Relaxed structures from a DFT study of interstitial B at the (112)[1-10] symmetric tilt grain boundary in θ-CuAl2

They can include metastable forms and reference structures, such as a clean host or a free molecule. Learned potentials proposed many of the starting structures, and made any amorphous part.

A periodic cell (92 Al, 1 B and 46 Cu atoms), relaxed in r2SCAN with the first 26 atoms held:
139
Lattice="8.4873 4.8752 0 0 9.7504 0 0 0 24.1337" pbc="T T T"
Cu 2.206 10.492 0.028
Al 5.259 6.214 0.235
Cu 5.397 8.657 0.212
Al 5.373 11.349 0.301
Al 1.018 3.475 0.866
Al 1.043 8.431 1.056
Cu 7.33 7.245 1.544
Cu 3.241 7.186 1.645
Cu 7.439 12.091 1.563
Cu 3.236 2.311 1.651
Al 3.938 4.649 1.85
Al 6.684 4.675 1.794
Al 3.839 9.618 1.832
Al 6.823 9.653 1.849
Cu 1.075 7.252 22.241
Cu 5.279 7.357 22.188
Al 4.603 9.841 22.171
Cu 5.276 12.266 22.185
Cu 1.073 2.346 22.286
Al 7.438 8.477 22.813
Al 7.352 13.242 23.09
Al 3.236 3.047 23.456
Al 3.141 7.976 23.458
Al 8.261 5.855 23.911
Al 8.46 10.733 23.936
Cu 2.489 5.522 24.067
Al 1.094 1.103 2.404
Al 1.128 5.878 2.39
Al 5.332 7.285 3.086
Al 5.357 12.134 3.063
Al 2.419 3.538 3.814
Cu 3.233 6.001 3.795
Cu 7.474 6.033 3.754
Al 2.44 8.402 3.806
Al 8.248 8.423 3.787
Cu 3.235 10.904 3.821
Cu 7.498 10.927 3.8
Al 8.26 13.333 3.774
Al 5.373 9.604 4.448
Al 5.383 4.754 4.456
Al 1.116 1.233 5.21
Al 1.121 6.082 5.216
Al 4.118 2.449 5.788
Cu 3.259 9.653 5.844
Cu 3.24 4.826 5.885
Cu 7.52 4.862 5.885
Al 4.023 7.239 5.852
Al 6.735 7.263 5.889
Cu 7.476 9.699 5.87
Al 6.764 12.167 5.877
Al 1.111 3.584 6.546
Al 1.115 8.401 6.516
Al 5.368 4.921 7.276
Al 5.353 9.768 7.293
Al 2.637 11.071 7.676
Cu 3.239 8.44 7.934
Al 8.249 10.999 7.949
Cu 3.244 3.677 7.992
Al 2.433 6.075 7.977
Al 8.405 6.113 8.048
Cu 7.485 8.496 7.967
Cu 7.492 13.4 7.962
Al 5.329 7.241 8.622
Al 5.335 12.15 8.605
Al 1.052 3.831 9.377
Al 1.073 8.513 9.362
B 1.682 10.582 9.442
Al 6.648 4.997 9.824
Al 6.669 9.89 9.847
Al 3.79 9.684 9.99
Cu 3.046 2.332 10.106
Al 3.861 4.761 10.122
Cu 3.158 7.221 10.125
Cu 7.345 7.41 10.185
Cu 7.338 12.302 10.223
Al 0.972 6.23 10.97
Al 0.926 1.472 11.325
Al 5.295 6.717 11.392
Al 5.153 11.568 11.382
Al 8.391 8.815 11.903
Cu 5.916 4.213 12.007
Cu 5.887 9.152 12.03
Al 8.407 13.654 11.981
Cu 3.08 5.937 12.298
Al 3.139 8.386 12.309
Al 3.064 3.287 12.389
Al 7.332 11.124 13.05
Al 7.287 6.173 13.253
Cu 1.041 7.383 13.636
Cu 0.956 2.548 13.654
Cu 5.143 7.453 13.729
Cu 5.156 12.327 13.737
Al 1.689 9.934 13.846
Al 1.571 4.986 13.907
Al 4.435 9.987 13.946
Al 4.513 5.021 14.012
Al 7.275 8.735 14.495
Al 7.294 13.506 14.524
Al 3.067 2.501 15.166
Al 3.079 7.34 15.18
Cu 0.967 8.589 15.829
Al 0.183 1.305 15.864
Cu 0.941 3.704 15.878
Cu 5.207 3.723 15.939
Al 0.173 6.196 15.871
Al 6.001 6.237 15.93
Cu 5.183 8.628 15.904
Al 5.995 11.089 15.905
Al 3.08 9.896 16.546
Al 3.082 5.014 16.559
Al 7.32 8.538 17.31
Al 7.344 13.401 17.319
Al 1.743 2.469 17.942
Cu 0.971 4.912 17.945
Al 1.733 7.35 17.939
Cu 0.972 9.783 17.928
Cu 5.219 4.944 17.989
Al 4.439 7.383 17.991
Cu 5.214 9.822 17.991
Al 4.441 12.25 17.998
Al 7.351 6.193 18.603
Al 7.35 11.059 18.612
Al 3.107 4.854 19.382
Al 3.099 9.73 19.367
Cu 0.979 1.237 20.021
Al 0.181 3.613 20.012
Cu 0.982 6.114 20.021
Al 0.197 8.499 20.017
Al 6.021 3.682 20.06
Cu 5.238 6.15 20.064
Al 6.007 8.565 20.066
Cu 5.238 11.013 20.078
Al 3.113 2.502 20.693
Al 3.115 7.391 20.688
Al 7.367 5.936 21.388
Al 7.38 10.928 21.408
Al 1.722 4.748 21.912
Al 1.757 9.657 21.921
Al 4.537 4.928 22.088

A periodic cell (92 Al, 1 B and 46 Cu atoms), relaxed in r2SCAN with the first 26 atoms held:
139
Lattice="8.4873 4.8752 0 0 9.7504 0 0 0 24.1337" pbc="T T T"
Cu 2.206 10.492 0.028
Al 5.259 6.214 0.235
Cu 5.397 8.657 0.212
Al 5.373 11.349 0.301
Al 1.018 3.475 0.866
Al 1.043 8.431 1.056
Cu 7.33 7.245 1.544
Cu 3.241 7.186 1.645
Cu 7.439 12.091 1.563
Cu 3.236 2.311 1.651
Al 3.938 4.649 1.85
Al 6.684 4.675 1.794
Al 3.839 9.618 1.832
Al 6.823 9.653 1.849
Cu 1.075 7.252 22.241
Cu 5.279 7.357 22.188
Al 4.603 9.841 22.171
Cu 5.276 12.266 22.185
Cu 1.073 2.346 22.286
Al 7.438 8.477 22.813
Al 7.352 13.242 23.09
Al 3.236 3.047 23.456
Al 3.141 7.976 23.458
Al 8.261 5.855 23.911
Al 8.46 10.733 23.936
Cu 2.489 5.522 24.067
Al 1.092 1.108 2.403
Al 1.139 5.879 2.391
Al 5.328 7.291 3.086
Al 5.358 12.129 3.075
Cu 7.465 6.041 3.737
Al 2.437 3.538 3.836
Cu 3.24 5.999 3.814
Al 2.445 8.402 3.82
Al 8.269 8.427 3.78
Cu 3.24 10.9 3.826
Cu 7.509 10.927 3.799
Al 8.264 13.328 3.76
Al 5.363 4.736 4.457
Al 5.385 9.608 4.454
Al 1.114 1.231 5.209
Al 1.143 6.093 5.224
Cu 7.493 4.846 5.835
Al 4.023 2.387 5.9
Cu 3.255 4.806 5.915
Al 4.033 7.247 5.864
Al 6.745 7.287 5.866
Cu 3.264 9.697 5.868
Cu 7.522 9.708 5.871
Al 6.726 12.156 5.862
Al 1.134 8.452 6.509
Al 1.156 3.563 6.568
Al 5.38 4.912 7.276
Al 5.412 9.774 7.268
Al 8.312 6.127 7.909
Cu 3.272 8.486 7.914
Al 2.486 10.947 7.94
Al 8.331 11.026 7.91
Cu 7.513 13.399 7.923
Cu 3.268 3.637 8.042
Al 2.512 6.078 7.995
Cu 7.562 8.525 7.966
Al 5.403 7.262 8.585
Al 5.374 12.11 8.587
Al 1.136 8.758 9.296
Al 1.174 3.711 9.458
Al 6.701 5.004 9.801
Al 4.115 9.692 9.894
Al 6.843 9.893 9.866
Cu 3.239 2.241 10.07
Cu 3.256 7.356 10.057
Al 3.766 4.78 10.229
Cu 7.449 7.371 10.152
Cu 7.387 12.32 10.16
Al 1.035 6.359 10.651
Al 1.089 1.279 10.92
Al 5.305 6.733 11.346
Al 5.28 11.622 11.367
B 1.858 4.618 11.528
Al 0.058 8.771 11.87
Cu 6.05 4.24 12.004
Al 8.409 8.665 11.959
Cu 5.94 9.177 12.008
Al 3.118 8.585 12.19
Cu 3.023 6.194 12.337
Al 2.946 2.9 12.403
Al 7.338 6.202 13.107
Al 7.359 11.115 13.13
Cu 1.016 7.431 13.649
Cu 5.139 7.467 13.679
Cu 5.161 12.354 13.704
Cu 0.898 2.474 13.793
Al 1.6 4.966 13.836
Al 4.505 5.014 13.918
Al 1.691 9.955 13.882
Al 4.456 10.002 13.931
Al 7.278 8.702 14.505
Al 7.304 13.555 14.484
Al 3.072 7.335 15.106
Al 3.071 2.521 15.185
Al 0.205 6.199 15.849
Cu 0.97 8.592 15.84
Al 0.135 1.302 15.91
Cu 0.952 3.73 15.878
Cu 5.203 3.742 15.912
Al 5.947 6.227 15.878
Cu 5.177 8.627 15.878
Al 6.02 11.108 15.884
Al 3.091 5.047 16.534
Al 3.082 9.9 16.539
Al 7.321 8.54 17.302
Al 7.335 13.415 17.299
Cu 0.98 4.919 17.942
Al 1.745 7.357 17.939
Cu 0.974 9.787 17.927
Al 1.746 2.476 17.951
Cu 5.214 4.947 17.979
Al 4.448 7.389 17.979
Cu 5.224 9.831 17.968
Al 4.445 12.258 17.983
Al 7.351 6.194 18.597
Al 7.357 11.067 18.6
Al 3.11 4.854 19.374
Al 3.106 9.731 19.364
Cu 0.982 1.234 20.023
Al 0.185 3.613 20.007
Al 6.016 3.682 20.048
Cu 0.986 6.118 20.017
Al 0.195 8.501 20.011
Cu 5.242 6.152 20.057
Al 6.011 8.569 20.057
Cu 5.242 11.012 20.07
Al 3.114 2.501 20.692
Al 3.12 7.393 20.686
Al 7.368 5.936 21.386
Al 7.384 10.924 21.404
Al 1.722 4.75 21.912
Al 1.753 9.656 21.924
Al 4.538 4.929 22.085

A slab (92 Al, 1 B and 46 Cu atoms), relaxed in r2SCAN with the first 26 atoms held:
139
Lattice="8.4873 4.8752 0 0 9.7504 0 0 0 36.73" pbc="T T F"
Al 4.653 9.861 16.33
Cu 5.326 12.283 16.344
Cu 1.134 2.365 16.442
Cu 1.128 7.278 16.404
Cu 5.34 7.372 16.353
Al 7.498 8.501 16.944
Al 7.402 13.268 17.236
Al 3.289 3.054 17.622
Al 3.202 7.982 17.62
Al 0.022 5.878 18.091
Al 8.321 5.877 18.073
Cu 2.542 5.522 18.235
Cu 2.274 10.495 18.33
Al 5.314 6.227 18.544
Cu 5.461 8.673 18.502
Al 5.428 11.358 18.605
Al 1.071 3.484 19.176
Al 1.094 8.432 19.334
Cu 7.394 7.242 19.864
Cu 7.496 12.094 19.878
Cu 3.29 2.313 19.969
Cu 3.291 7.186 19.957
Al 6.75 4.679 20.083
Al 3.899 9.619 20.14
Al 6.899 9.654 20.135
Al 3.986 4.658 20.159
Al 3.208 8.219 6.417
Al 3.205 3.532 6.74
Cu 3.201 5.975 7.207
Al 7.55 6.19 7.546
Al 7.335 11.06 7.542
B 3.204 11.309 7.569
Al 1.124 4.909 7.674
Al 5.268 4.915 7.706
Cu 1.145 7.393 7.754
Cu 5.264 7.398 7.767
Cu 1.245 2.446 7.855
Al 1.612 9.814 7.852
Al 4.784 9.816 7.878
Cu 5.166 12.2 7.867
Al 7.402 8.591 8.598
Al 7.485 13.462 8.589
Al 3.205 7.388 9.335
Al 3.209 2.487 9.598
Cu 1.082 3.764 9.985
Cu 5.326 3.768 10.007
Al 0.346 6.218 10.012
Al 6.058 6.23 10.036
Cu 1.096 8.628 9.997
Cu 5.303 8.635 10.027
Al 0.298 1.335 10.067
Al 6.106 11.091 10.087
Al 3.204 5.052 10.663
Al 3.199 9.816 10.774
Al 7.443 8.574 11.41
Al 7.441 13.447 11.414
Al 1.838 2.51 12.099
Cu 1.076 4.943 12.092
Cu 5.322 4.954 12.124
Al 1.836 7.386 12.084
Al 4.549 7.396 12.108
Cu 1.056 9.808 12.117
Al 4.564 12.275 12.12
Cu 5.336 9.824 12.159
Al 7.437 6.227 12.736
Al 7.446 11.096 12.742
Al 3.196 4.867 13.51
Al 3.193 9.732 13.536
Cu 1.064 1.27 14.181
Al 0.26 3.649 14.15
Al 6.098 3.707 14.214
Cu 1.061 6.141 14.17
Cu 5.322 6.167 14.209
Al 0.269 8.523 14.173
Al 6.089 8.582 14.233
Cu 5.318 11.037 14.23
Al 3.188 2.526 14.858
Al 3.191 7.402 14.852
Al 7.442 5.952 15.537
Al 7.452 10.955 15.556
Al 1.786 4.775 16.068
Al 1.813 9.683 16.089
Al 4.601 4.947 16.244
Al 1.145 1.103 20.708
Al 1.187 5.893 20.693
Al 5.377 7.29 21.397
Al 5.403 12.126 21.387
Cu 7.51 6.039 22.042
Al 2.465 3.542 22.137
Cu 3.276 6.016 22.137
Al 2.488 8.417 22.136
Al 8.303 8.426 22.088
Cu 7.552 10.931 22.09
Al 8.311 13.329 22.07
Cu 3.272 10.903 22.159
Al 5.395 4.734 22.741
Al 5.398 9.608 22.741
Al 1.136 1.23 23.54
Al 1.155 6.108 23.552
Cu 7.525 4.837 24.134
Al 6.742 7.264 24.15
Cu 3.245 4.812 24.217
Cu 3.245 9.691 24.223
Cu 7.527 9.707 24.151
Al 6.743 12.143 24.151
Al 4.004 2.395 24.257
Al 4.003 7.268 24.252
Al 1.146 3.57 24.907
Al 1.148 8.451 24.907
Al 5.361 4.92 25.489
Al 5.36 9.795 25.488
Al 8.35 6.106 26.236
Cu 7.503 8.461 26.219
Al 8.348 10.983 26.243
Cu 7.505 13.341 26.211
Cu 3.23 3.638 26.36
Al 2.53 6.095 26.351
Cu 3.235 8.514 26.361
Al 2.534 10.968 26.357
Al 5.31 7.292 26.993
Al 5.31 12.174 26.993
Al 1.043 3.644 27.782
Al 1.043 8.518 27.78
Al 6.481 5.004 27.85
Al 6.472 9.878 27.851
Cu 7.359 7.357 28.54
Cu 7.359 12.229 28.537
Cu 3.261 2.389 28.596
Al 3.44 4.829 28.607
Cu 3.26 7.264 28.593
Al 3.433 9.703 28.617
Al 1.007 1.219 28.954
Al 1.01 6.094 28.956
Cu 5.367 3.726 29.609
Cu 5.365 8.602 29.613
Al 5.344 6.23 29.934
Al 5.34 11.106 29.94
Al 7.644 4.584 30.192
Al 7.637 9.474 30.197

A slab (92 Al, 1 B and 46 Cu atoms), relaxed in r2SCAN with the first 26 atoms held:
139
Lattice="8.4873 4.8752 0 0 9.7504 0 0 0 36.73" pbc="T T F"
Al 4.653 9.861 16.33
Cu 5.326 12.283 16.344
Cu 1.134 2.365 16.442
Cu 1.128 7.278 16.404
Cu 5.34 7.372 16.353
Al 7.498 8.501 16.944
Al 7.402 13.268 17.236
Al 3.289 3.054 17.622
Al 3.202 7.982 17.62
Al 0.022 5.878 18.091
Al 8.321 5.877 18.073
Cu 2.542 5.522 18.235
Cu 2.274 10.495 18.33
Al 5.314 6.227 18.544
Cu 5.461 8.673 18.502
Al 5.428 11.358 18.605
Al 1.071 3.484 19.176
Al 1.094 8.432 19.334
Cu 7.394 7.242 19.864
Cu 7.496 12.094 19.878
Cu 3.29 2.313 19.969
Cu 3.291 7.186 19.957
Al 6.75 4.679 20.083
Al 3.899 9.619 20.14
Al 6.899 9.654 20.135
Al 3.986 4.658 20.159
Al 3.207 8.314 6.543
Al 3.202 3.481 6.976
Cu 3.2 6.042 7.182
Al 7.558 6.231 7.542
Al 7.326 11.102 7.538
Al 1.129 4.962 7.659
Al 5.262 4.968 7.69
Cu 1.135 7.435 7.792
Cu 5.272 7.443 7.805
Cu 1.139 2.538 7.92
Cu 5.266 12.294 7.929
Al 1.753 9.945 7.955
Al 4.642 9.949 7.977
Al 7.392 8.648 8.605
Al 7.493 13.518 8.595
Al 3.205 7.396 9.35
Al 3.207 2.4 9.469
Cu 1.095 3.789 10.004
Cu 5.313 3.795 10.024
Al 0.334 6.221 10.022
Al 6.066 6.237 10.045
Cu 1.07 8.616 10.009
Cu 5.327 8.626 10.041
Al 0.317 1.347 10.062
Al 6.086 11.109 10.08
Al 3.203 5.056 10.68
Al 3.197 9.833 10.71
Al 7.443 8.579 11.437
Al 7.439 13.452 11.434
Al 1.839 2.514 12.096
Cu 1.077 4.947 12.102
Cu 5.318 4.961 12.13
Al 1.843 7.389 12.087
Al 4.543 7.404 12.113
Cu 1.067 9.822 12.105
Cu 5.324 9.84 12.147
Al 4.559 12.283 12.12
Al 7.441 6.227 12.747
Al 7.442 11.099 12.753
Al 3.197 4.881 13.524
Al 3.193 9.728 13.518
Al 0.259 3.646 14.15
Cu 1.067 1.268 14.182
Al 6.097 3.705 14.21
Cu 1.061 6.145 14.175
Cu 5.325 6.172 14.213
Al 0.271 8.526 14.163
Al 6.089 8.586 14.227
Cu 5.316 11.036 14.23
Al 3.189 2.526 14.851
Al 3.193 7.406 14.863
Al 7.442 5.949 15.544
Al 7.453 10.952 15.557
Al 1.781 4.774 16.071
Al 1.815 9.68 16.085
Al 4.6 4.947 16.242
Al 1.15 1.107 20.709
Al 1.185 5.895 20.698
Al 5.38 7.295 21.403
Al 5.401 12.122 21.381
Cu 7.512 6.034 22.04
Al 2.477 3.539 22.122
Cu 3.284 6.019 22.124
Al 8.3 8.423 22.08
Cu 7.544 10.93 22.105
Al 8.314 13.324 22.068
Al 2.499 8.416 22.152
Cu 3.276 10.89 22.159
Al 5.399 4.733 22.738
Al 5.395 9.61 22.793
Al 1.154 1.192 23.526
Al 1.16 6.12 23.536
Cu 7.525 4.828 24.133
Al 4.049 2.38 24.223
Cu 3.256 4.83 24.203
Al 6.737 7.258 24.15
Cu 7.524 9.697 24.164
Al 6.749 12.134 24.173
Al 4.011 7.272 24.253
Cu 3.285 9.682 24.255
Al 1.143 3.56 24.764
Al 1.194 8.446 24.899
Al 5.379 4.92 25.511
Al 5.396 9.771 25.636
Al 8.407 6.085 26.148
Cu 7.47 8.484 26.232
Cu 7.593 13.32 26.203
Cu 3.297 3.608 26.283
Al 2.475 6.092 26.323
Al 8.256 10.932 26.299
Cu 3.247 8.507 26.435
Al 2.625 10.95 26.364
Al 5.463 12.153 26.96
Al 5.332 7.297 27.077
Al 1.196 3.486 27.457
Al 1.048 8.528 27.844
Al 6.601 4.929 27.859
Cu 7.526 7.143 28.304
Al 3.809 4.841 28.35
Cu 3.46 2.393 28.54
Al 7.188 9.628 28.482
Cu 7.484 12.212 28.605
Cu 3.264 7.227 28.657
Al 3.294 9.718 28.772
Al 1.12 5.879 28.899
Al 1.196 1.635 29.535
B 0.492 3.743 29.46
Cu 5.54 3.74 29.683
Cu 5.28 8.608 29.665
Al 5.401 11.095 29.737
Al 5.38 6.237 29.96
Al 7.729 4.877 30.245
Al 7.451 7.843 30.737

A slab (92 Al and 46 Cu atoms), relaxed in r2SCAN with the first 26 atoms held:
138
Lattice="8.4873 4.8752 0 0 9.7504 0 0 0 36.73" pbc="T T F"
Al 4.653 9.861 16.33
Cu 5.326 12.283 16.344
Cu 1.134 2.365 16.442
Cu 1.128 7.278 16.404
Cu 5.34 7.372 16.353
Al 7.498 8.501 16.944
Al 7.402 13.268 17.236
Al 3.289 3.054 17.622
Al 3.202 7.982 17.62
Al 0.022 5.878 18.091
Al 8.321 5.877 18.073
Cu 2.542 5.522 18.235
Cu 2.274 10.495 18.33
Al 5.314 6.227 18.544
Cu 5.461 8.673 18.502
Al 5.428 11.358 18.605
Al 1.071 3.484 19.176
Al 1.094 8.432 19.334
Cu 7.394 7.242 19.864
Cu 7.496 12.094 19.878
Cu 3.29 2.313 19.969
Cu 3.291 7.186 19.957
Al 6.75 4.679 20.083
Al 3.899 9.619 20.14
Al 6.899 9.654 20.135
Al 3.986 4.658 20.159
Al 3.203 8.313 6.542
Al 3.199 3.479 6.974
Cu 3.197 6.041 7.179
Al 7.554 6.229 7.54
Al 7.321 11.1 7.535
Al 1.126 4.961 7.657
Al 5.259 4.967 7.689
Cu 1.132 7.434 7.791
Cu 5.269 7.442 7.805
Cu 1.136 2.537 7.918
Cu 5.263 12.293 7.928
Al 1.748 9.944 7.953
Al 4.64 9.948 7.975
Al 7.389 8.647 8.603
Al 7.49 13.517 8.593
Al 3.202 7.392 9.349
Al 3.204 2.399 9.468
Cu 1.092 3.788 10.002
Cu 5.312 3.794 10.023
Al 0.331 6.22 10.021
Al 6.064 6.236 10.044
Cu 1.068 8.615 10.008
Cu 5.324 8.625 10.04
Al 0.315 1.346 10.061
Al 6.082 11.107 10.078
Al 3.201 5.054 10.68
Al 3.194 9.832 10.709
Al 7.44 8.578 11.435
Al 7.438 13.452 11.433
Al 1.838 2.513 12.094
Cu 1.075 4.945 12.1
Cu 5.318 4.961 12.13
Al 1.842 7.388 12.086
Al 4.541 7.403 12.113
Cu 1.065 9.82 12.105
Cu 5.322 9.841 12.146
Al 4.558 12.283 12.119
Al 7.44 6.226 12.746
Al 7.441 11.099 12.753
Al 3.196 4.88 13.521
Al 3.192 9.727 13.518
Al 0.258 3.646 14.15
Cu 1.066 1.268 14.181
Al 6.097 3.705 14.21
Cu 1.06 6.144 14.173
Cu 5.324 6.171 14.213
Al 0.272 8.526 14.164
Al 6.086 8.587 14.227
Cu 5.316 11.037 14.229
Al 3.189 2.527 14.852
Al 3.192 7.405 14.862
Al 7.441 5.953 15.542
Al 7.453 10.952 15.558
Al 1.781 4.774 16.07
Al 1.819 9.681 16.083
Al 4.6 4.947 16.242
Al 1.144 1.107 20.708
Al 1.178 5.895 20.691
Al 5.377 7.301 21.401
Al 5.401 12.12 21.377
Cu 7.509 6.039 22.04
Al 2.465 3.539 22.127
Cu 3.273 6.019 22.127
Al 2.488 8.419 22.143
Al 8.299 8.426 22.094
Cu 7.543 10.925 22.104
Al 8.309 13.324 22.069
Cu 3.272 10.899 22.153
Al 5.39 4.73 22.715
Al 5.399 9.613 22.792
Al 1.146 1.22 23.538
Al 1.149 6.114 23.538
Cu 7.523 4.842 24.126
Al 4.02 2.389 24.241
Cu 3.226 4.813 24.196
Al 4.016 7.271 24.238
Al 6.754 7.266 24.17
Cu 3.278 9.693 24.226
Cu 7.527 9.695 24.175
Al 6.735 12.139 24.152
Al 1.139 3.56 24.889
Al 1.174 8.467 24.896
Al 5.352 4.873 25.434
Al 5.401 9.792 25.625
Al 8.383 6.085 26.201
Al 8.264 10.978 26.24
Cu 7.539 13.335 26.187
Cu 3.252 3.628 26.331
Al 2.497 6.1 26.292
Cu 7.49 8.509 26.277
Al 2.594 10.955 26.344
Cu 3.255 8.52 26.37
Al 5.322 7.265 26.923
Al 5.374 12.131 26.97
Al 1.126 3.551 27.736
Al 6.452 4.935 27.799
Al 1.023 8.648 27.814
Cu 7.405 7.16 28.301
Cu 3.311 7.244 28.545
Al 7.284 9.687 28.503
Cu 3.308 2.353 28.578
Al 3.462 4.795 28.552
Cu 7.412 12.275 28.566
Al 1.095 6.123 28.731
Al 3.398 9.66 28.675
Al 1.07 1.282 29.166
Cu 5.366 3.687 29.581
Cu 5.437 8.551 29.566
Al 5.374 11.067 29.69
Al 5.264 6.182 29.885
Al 7.58 4.671 30.197
Al 7.505 7.401 30.76

A slab (92 Al, 1 B and 46 Cu atoms), relaxed in r2SCAN with the first 26 atoms held:
139
Lattice="8.4873 4.8752 0 0 9.7504 0 0 0 36.73" pbc="T T F"
Al 4.653 9.861 16.33
Cu 5.326 12.283 16.344
Cu 1.134 2.365 16.442
Cu 1.128 7.278 16.404
Cu 5.34 7.372 16.353
Al 7.498 8.501 16.944
Al 7.402 13.268 17.236
Al 3.289 3.054 17.622
Al 3.202 7.982 17.62
Al 0.022 5.878 18.091
Al 8.321 5.877 18.073
Cu 2.542 5.522 18.235
Cu 2.274 10.495 18.33
Al 5.314 6.227 18.544
Cu 5.461 8.673 18.502
Al 5.428 11.358 18.605
Al 1.071 3.484 19.176
Al 1.094 8.432 19.334
Cu 7.394 7.242 19.864
Cu 7.496 12.094 19.878
Cu 3.29 2.313 19.969
Cu 3.291 7.186 19.957
Al 6.75 4.679 20.083
Al 3.899 9.619 20.14
Al 6.899 9.654 20.135
Al 3.986 4.658 20.159
Al 3.204 8.461 6.411
Al 3.206 11.316 6.492
Cu 3.196 6.079 6.946
B 3.19 3.63 7.211
Al 7.47 6.191 7.549
Al 7.398 11.061 7.546
Cu 1.157 7.373 7.748
Cu 1.235 2.5 7.797
Al 1.355 4.899 7.774
Al 5.005 4.903 7.828
Cu 5.24 7.379 7.765
Cu 5.174 12.255 7.806
Al 1.439 9.819 7.88
Al 4.918 9.826 7.936
Al 7.428 8.61 8.56
Al 7.448 13.484 8.551
Al 3.2 7.374 9.304
Al 3.207 2.541 9.37
Cu 1.067 3.761 10.005
Cu 5.338 3.763 10.032
Al 0.338 6.218 10.015
Al 6.071 6.23 10.043
Cu 1.085 8.609 10.004
Cu 5.31 8.613 10.042
Al 0.334 1.348 10.051
Al 6.073 11.106 10.079
Al 3.203 5.04 10.708
Al 3.198 9.915 10.653
Al 7.434 8.573 11.417
Al 7.452 13.445 11.419
Al 1.851 2.511 12.087
Cu 1.067 4.944 12.105
Cu 5.332 4.956 12.138
Al 1.837 7.383 12.085
Al 4.549 7.393 12.114
Cu 1.075 9.821 12.098
Cu 5.318 9.838 12.144
Al 4.55 12.278 12.115
Al 7.447 6.226 12.743
Al 7.438 11.097 12.75
Al 3.198 4.869 13.523
Al 3.191 9.743 13.499
Cu 1.065 1.267 14.182
Al 0.261 3.642 14.152
Al 6.1 3.7 14.215
Cu 1.06 6.145 14.175
Cu 5.326 6.171 14.215
Al 0.277 8.529 14.16
Al 6.085 8.587 14.223
Cu 5.318 11.034 14.232
Al 3.192 7.408 14.85
Al 3.188 2.52 14.853
Al 7.445 5.953 15.541
Al 7.452 10.958 15.559
Al 1.782 4.775 16.069
Al 1.823 9.682 16.083
Al 4.605 4.947 16.244
Al 1.145 1.104 20.707
Al 1.186 5.893 20.693
Al 5.377 7.287 21.397
Al 5.402 12.125 21.385
Cu 7.51 6.038 22.041
Al 2.466 3.54 22.136
Cu 3.275 6.015 22.137
Al 2.488 8.415 22.134
Al 8.303 8.424 22.086
Cu 7.551 10.93 22.09
Al 8.312 13.327 22.068
Cu 3.27 10.901 22.159
Al 5.394 4.733 22.741
Al 5.396 9.606 22.739
Al 1.135 1.228 23.541
Al 1.154 6.106 23.551
Cu 7.523 4.833 24.132
Al 6.74 7.261 24.148
Cu 7.526 9.705 24.148
Al 6.741 12.14 24.149
Cu 3.243 4.81 24.217
Cu 3.243 9.687 24.221
Al 4.001 2.392 24.257
Al 4.001 7.265 24.251
Al 1.144 3.568 24.907
Al 1.146 8.448 24.907
Al 5.358 4.914 25.486
Al 5.358 9.79 25.485
Al 8.348 6.103 26.235
Cu 7.5 8.458 26.217
Al 8.344 10.979 26.244
Cu 7.503 13.337 26.209
Cu 3.227 3.635 26.36
Al 2.526 6.091 26.35
Cu 3.232 8.511 26.36
Al 2.53 10.965 26.355
Al 5.307 7.287 26.988
Al 5.306 12.17 26.99
Al 1.039 3.64 27.783
Al 6.477 4.998 27.848
Al 1.039 8.516 27.779
Al 6.464 9.873 27.848
Cu 7.355 7.351 28.537
Cu 7.355 12.222 28.533
Cu 3.257 2.385 28.595
Al 3.436 4.824 28.607
Cu 3.257 7.26 28.591
Al 3.43 9.698 28.617
Al 1.004 1.215 28.955
Al 1.008 6.092 28.954
Cu 5.364 3.72 29.606
Cu 5.361 8.596 29.612
Al 5.342 6.224 29.931
Al 5.338 11.1 29.938
Al 7.645 4.568 30.187
Al 7.639 9.461 30.187
